Computed properties of AuMg5 (P-62m)

This crystal was modelled from AuZn5 (P-62m; itself a constructed crystal) by replacing Zn by Mg.

Method
The geometry is from r2SCAN (our DFT code, 500 eV cutoff) under symmetry constraints. Values from PBEsol (our DFT code), the machine-learned potential PET-OMat-S and MS-B86bl (VASP) follow a separate relaxation.

Computing times, on virtual CPUs of a shared AMD EPYC server
Method | k-points | One run
r2SCAN (our DFT code) | 10×10×9 | 56 s on 1 CPU
PBEsol (our DFT code) | 10×10×9 | 40 s on 1 CPU
r2SCAN+SOC (our DFT code) | 10×10×9 | 90 s on 1 CPU
MS-B86bl (VASP) | 10×10×9 | not given
HSE06 (our DFT code) | 8×8×7 | 49 s on 6 CPUs
HISS+SOC (our DFT code) | 8×8×7 | 4 min on 16 CPUs
PET-OMat-S | n/a | under 1 s on 1 CPU
One run is the wall time to compute the 6-atom cell from scratch, at fixed geometry with those k-points, plus any analysis of its bands, orbitals and charges, which differs between methods.

MS-B86bl is a meta-GGA “made simple”, meant for molecules on metals. The density of states is a broadened average over interpolated bands, and can be 20% or more from the value at the Fermi level itself.

Structure
Hexagonal, P-62m (No. 189), with a = 5.314 Å, c = 4.871 Å
Mg 2c (1/3, 2/3, 0), 3g (0, 0.3162, 1/2)
Au 1a (0, 0, 0)

Stability
At 0 K, r2SCAN finds no imaginary vibration at the zone centre.

Properties
Property | r2SCAN | PBEsol | PET-OMat-S | MS-B86bl
Formation energy (eV/atom) | −0.220 | −0.216 | −0.215 | −0.243
Volume per atom (Å³) | 19.86 | 19.72 | 20.21 | 20.32
Bulk modulus (GPa) | n/a | 53 | 47 | n/a
Density of states at E_F (states/eV per atom) | 0.26 | 0.28 | n/a | 0.27
Shear modulus (GPa) | n/a | 32 | 26 | n/a
Debye temperature from elasticity (K) | n/a | 326 | 296 | n/a
Highest phonon at Γ (cm⁻¹) | 302 | 294 | 278 | n/a

It has no band gap in r2SCAN, and the states at the Fermi level are mainly Mg p and Mg s. It has none in HSE06 or HISS+SOC either.